Relaxed structures: In2Ti2O7

In In2Ti2O7, a fraction x of the In atoms was replaced by Tl. Every composition used one cell of 11 atoms with 2 of these sites, and the atoms and the lattice relaxed.

In2Ti2O7 (C2/m), relaxed in r2SCAN+D3(BJ)-ATM:
{"group": "C2/m", "cell": {"a": 6.487, "b": 9.034, "c": 5.198, "beta": 100.65}, "sites": [["In", "4g", 0, 0.3114, 0], ["O", "2c", 0, 0, 0.5], ["O", "4i", 0.0709, 0.5, 0.2724], ["O", "8j", 0.2326, 0.1704, 0.2072], ["Ti", "4i", 0.2496, 0.5, 0.6]]}

TlInTi2O7 (C2), relaxed in PBEsol:
{"group": "C2", "cell": {"a": 6.564, "b": 9.175, "c": 5.238, "beta": 100.82}, "sites": [["In", "2a", 0, 0.6861, 0], ["O", "2b", 0, 0.0128, 0.5], ["O", "4c", 0.0703, 0.5005, 0.2773], ["O", "4c", 0.2214, 0.8308, 0.216], ["O", "4c", 0.243, 0.1662, 0.2045], ["Ti", "4c", 0.2482, 0.9995, 0.4016], ["Tl", "2a", 0, 0.3071, 0]]}

TlInTi2O7 (C2), relaxed in r2SCAN+D3(BJ)-ATM:
{"group": "C2", "cell": {"a": 6.59, "b": 9.119, "c": 5.228, "beta": 100.85}, "sites": [["In", "2a", 0, 0.6863, 0], ["O", "2b", 0, 0.0155, 0.5], ["O", "4c", 0.0712, 0.4997, 0.276], ["O", "4c", 0.2209, 0.83, 0.2175], ["O", "4c", 0.2444, 0.1671, 0.205], ["Ti", "4c", 0.2478, 0.9996, 0.4032], ["Tl", "2a", 0, 0.3053, 0]]}

Tl2Ti2O7 (C2/m), relaxed in r2SCAN+D3(BJ)-ATM:
{"group": "C2/m", "cell": {"a": 6.653, "b": 9.272, "c": 5.262, "beta": 100.68}, "sites": [["O", "2c", 0, 0, 0.5], ["O", "4i", 0.0716, 0.5, 0.2805], ["O", "8j", 0.2352, 0.1667, 0.2148], ["Ti", "4i", 0.2478, 0, 0.4049], ["Tl", "4g", 0, 0.3083, 0]]}
